Relaxed structures: Ca3Pt7Al2

One point defect at a time was put into Ca3Pt7Al2: Al-on-Ca antisite (20-fold site); Pt-on-Ca antisite (20-fold site); Pt vacancy (7-fold site). The perfect cell has 36 atoms. Its lattice was held, and the atoms relaxed.

Ca3Pt7Al2 (C2/m), relaxed in r2SCAN:
{"group": "C2/m", "cell": {"a": 9.57, "b": 5.525, "c": 8.869, "beta": 111.08}, "sites": [["Al", "4i", 0.1664, 0.5, 0.9988], ["Ca", "2a", 0, 0, 0], ["Ca", "4i", 0.14, 0, 0.4202], ["Pt", "2d", 0, 0.5, 0.5], ["Pt", "4i", 0.0781, 0.5, 0.2324], ["Pt", "8j", 0.1729, 0.2492, 0.7675]]}

Ca3Pt7Al2 (C2/m), relaxed in PBEsol:
{"group": "C2/m", "cell": {"a": 9.506, "b": 5.488, "c": 8.84, "beta": 111.01}, "sites": [["Al", "4i", 0.1661, 0.5, 0.9983], ["Ca", "2a", 0, 0, 0], ["Ca", "4i", 0.14, 0, 0.4203], ["Pt", "2d", 0, 0.5, 0.5], ["Pt", "4i", 0.079, 0.5, 0.2345], ["Pt", "8j", 0.1723, 0.2488, 0.7656]]}

A neutral Al-on-Ca antisite (20-fold site) in Ca3Pt7Al2 (C2/m), 36-atom cell, relaxed in r2SCAN:
36
Lattice="0 -3.19 8.2756 -8.288 4.7851 0 -8.288 -4.7851 0" pbc="T T T"
Al -10.919 -3.229 0.016
Al -5.656 -3.229 0.016
Al -8.287 -1.732 0.049
Ca -11.06 0.011 0.04
Ca -5.515 0.011 0.04
Al -13.87 -1.526 0.051
Al -2.705 -1.526 0.051
Al -8.287 1.621 0.051
Pt -12.424 -2.382 1.895
Pt -4.151 -2.382 1.895
Pt -8.287 -0.004 1.925
Pt -9.721 -2.315 1.998
Pt -6.854 -2.315 1.998
Pt -13.736 0.031 1.987
Pt -2.839 0.031 1.987
Pt -9.705 2.349 1.967
Pt -6.87 2.349 1.967
Ca -8.287 -4.73 3.101
Ca -11.067 0.001 3.544
Ca -5.508 0.001 3.544
Pt -13.769 -1.587 4.158
Pt -8.287 -1.613 4.176
Pt -2.806 -1.587 4.158
Ca -8.287 1.732 4.549
Ca -11.021 -3.219 4.85
Ca -5.554 -3.219 4.85
Pt -9.654 -5.554 6.328
Pt -6.92 -5.554 6.328
Pt -13.879 -3.186 6.361
Pt -8.287 -3.197 6.433
Pt -2.696 -3.186 6.361
Pt -12.423 -0.805 6.432
Pt -9.662 -0.784 6.385
Pt -6.913 -0.784 6.385
Pt -4.152 -0.805 6.432
Al -8.287 1.234 7.412

A neutral Al-on-Ca antisite (20-fold site) in Ca3Pt7Al2 (C2/m), 36-atom cell, relaxed in PBEsol:
36
Lattice="0 -3.1686 8.2524 -8.2324 4.753 0 -8.2324 -4.753 0" pbc="T T T"
Al -10.867 -3.209 0.016
Al -5.597 -3.209 0.016
Ca -10.978 0.009 0.04
Ca -5.486 0.009 0.04
Al -8.232 1.636 0.035
Al -8.232 -1.719 0.052
Al -13.777 -1.521 0.054
Al -2.687 -1.521 0.054
Pt -12.34 -2.372 1.912
Pt -4.123 -2.372 1.912
Pt -8.232 -0.007 1.921
Pt -9.652 -2.318 2.006
Pt -6.812 -2.318 2.006
Pt -13.656 0.026 1.996
Pt -2.807 0.026 1.996
Pt -9.636 2.326 1.975
Pt -6.828 2.326 1.975
Ca -8.232 -4.719 3.152
Ca -11.001 -0.007 3.525
Ca -5.463 -0.007 3.525
Pt -13.683 -1.579 4.145
Pt -2.78 -1.579 4.145
Pt -8.232 -1.598 4.163
Ca -8.232 1.658 4.528
Ca -10.942 -3.19 4.837
Ca -5.521 -3.19 4.837
Pt -9.582 -5.549 6.303
Pt -6.882 -5.549 6.303
Pt -13.75 -3.172 6.324
Pt -2.714 -3.172 6.324
Pt -9.594 -0.756 6.348
Pt -6.87 -0.756 6.348
Pt -8.232 -3.177 6.396
Pt -12.34 -0.795 6.392
Pt -4.124 -0.795 6.392
Al -8.232 1.405 7.392

A neutral Pt-on-Ca antisite (20-fold site) in Ca3Pt7Al2 (C2/m), 36-atom cell, relaxed in r2SCAN:
{"group": "C2/m", "cell": {"a": 9.57, "b": 16.576, "c": 8.869, "beta": 111.08}, "sites": [["Al", "4i", 0.1973, 0.5, 0.0014], ["Al", "8j", 0.1489, 0.1493, 0.995], ["Ca", "4g", 0, 0.3326, 0], ["Ca", "4i", 0.1247, 0, 0.382], ["Ca", "8j", 0.1414, 0.335, 0.4209], ["Pt", "2a", 0, 0, 0], ["Pt", "2d", 0, 0.5, 0.5], ["Pt", "4h", 0, 0.174, 0.5], ["Pt", "4i", 0.0703, 0.5, 0.216], ["Pt", "8j", 0.0844, 0.1721, 0.2413], ["Pt", "8j", 0.1645, 0.4133, 0.7609], ["Pt", "8j", 0.1767, 0.0848, 0.7536], ["Pt", "8j", 0.1775, 0.2499, 0.7883]]}

A neutral Pt-on-Ca antisite (20-fold site) in Ca3Pt7Al2 (C2/m), 36-atom cell, relaxed in PBEsol:
{"group": "C2/m", "cell": {"a": 9.506, "b": 16.465, "c": 8.84, "beta": 111.01}, "sites": [["Al", "4i", 0.1954, 0.5, 0.001], ["Al", "8j", 0.1496, 0.15, 0.9949], ["Ca", "4g", 0, 0.3325, 0], ["Ca", "4i", 0.1267, 0, 0.3864], ["Ca", "8j", 0.1412, 0.3347, 0.4207], ["Pt", "2a", 0, 0, 0], ["Pt", "2d", 0, 0.5, 0.5], ["Pt", "4h", 0, 0.1738, 0.5], ["Pt", "4i", 0.0718, 0.5, 0.2195], ["Pt", "8j", 0.0847, 0.1714, 0.2425], ["Pt", "8j", 0.1649, 0.4136, 0.7596], ["Pt", "8j", 0.1754, 0.0844, 0.7523], ["Pt", "8j", 0.1767, 0.25, 0.7853]]}

A neutral Pt vacancy (7-fold site) in Ca3Pt7Al2 (C2/m), 36-atom cell, relaxed in r2SCAN:
35
Lattice="0 -3.19 8.2756 -8.288 4.7851 0 -8.288 -4.7851 0" pbc="T T T"
Al -13.832 -1.567 0.016
Al -2.786 -1.607 0.004
Ca -11.037 -0.011 0.016
Ca -5.51 0.04 0.065
Ca -0.037 -0.024 0.053
Pt -6.918 -2.391 1.817
Pt -12.437 -2.379 1.915
Pt -9.676 -2.385 1.915
Pt -4.156 -2.403 1.936
Pt -8.287 0.006 1.929
Pt -2.772 0.004 1.92
Pt -9.674 2.385 1.91
Pt -6.919 2.397 1.947
Pt -13.824 0.016 1.952
Ca -8.293 -4.772 3.484
Ca -11.03 0.017 3.473
Ca -5.536 -0.035 3.489
Pt -8.226 -1.662 4.126
Pt -2.721 -1.579 4.143
Pt -13.785 -1.617 4.176
Ca -11.031 -3.193 4.763
Ca -5.532 -3.244 4.822
Ca -8.252 1.626 4.814
Pt -13.789 -3.172 6.346
Pt -4.206 -0.858 6.34
Pt -12.434 -0.827 6.343
Pt -9.642 -0.717 6.326
Pt -9.685 -5.54 6.37
Pt -8.324 -3.198 6.363
Pt -2.771 -3.189 6.361
Pt -6.914 -0.789 6.364
Al -8.265 -4.791 8.214
Al -13.805 -1.601 8.228
Al -11.059 -6.374 8.275
Al -8.283 -1.599 8.272

A neutral Pt vacancy (7-fold site) in Ca3Pt7Al2 (C2/m), 36-atom cell, relaxed in PBEsol:
35
Lattice="0 -3.1686 8.2524 -8.2324 4.753 0 -8.2324 -4.753 0" pbc="T T T"
Al -13.737 -1.556 0.019
Al -2.767 -1.597 0.009
Ca -10.961 -0.011 0.015
Ca -5.47 0.045 0.072
Ca -0.04 -0.03 0.063
Pt -6.868 -2.377 1.843
Pt -12.351 -2.365 1.928
Pt -9.608 -2.372 1.921
Pt -4.131 -2.388 1.942
Pt -8.23 0.004 1.933
Pt -2.753 0.006 1.932
Pt -9.606 2.367 1.922
Pt -13.73 0.018 1.957
Pt -6.873 2.38 1.956
Ca -8.238 -4.74 3.477
Ca -10.957 0.016 3.462
Ca -5.5 -0.032 3.48
Pt -8.182 -1.637 4.115
Pt -2.71 -1.575 4.13
Pt -13.698 -1.6 4.164
Ca -10.96 -3.17 4.749
Ca -5.497 -3.221 4.81
Ca -8.199 1.615 4.802
Pt -9.62 -5.5 6.334
Pt -13.694 -3.157 6.307
Pt -8.271 -3.179 6.327
Pt -2.751 -3.17 6.328
Pt -12.344 -0.82 6.306
Pt -6.865 -0.783 6.329
Pt -4.175 -0.846 6.307
Pt -9.581 -0.718 6.294
Al -8.192 -4.769 8.187
Al -13.727 -1.582 8.19
Al -8.228 -1.59 8.243
Al -2.751 -1.578 8.247
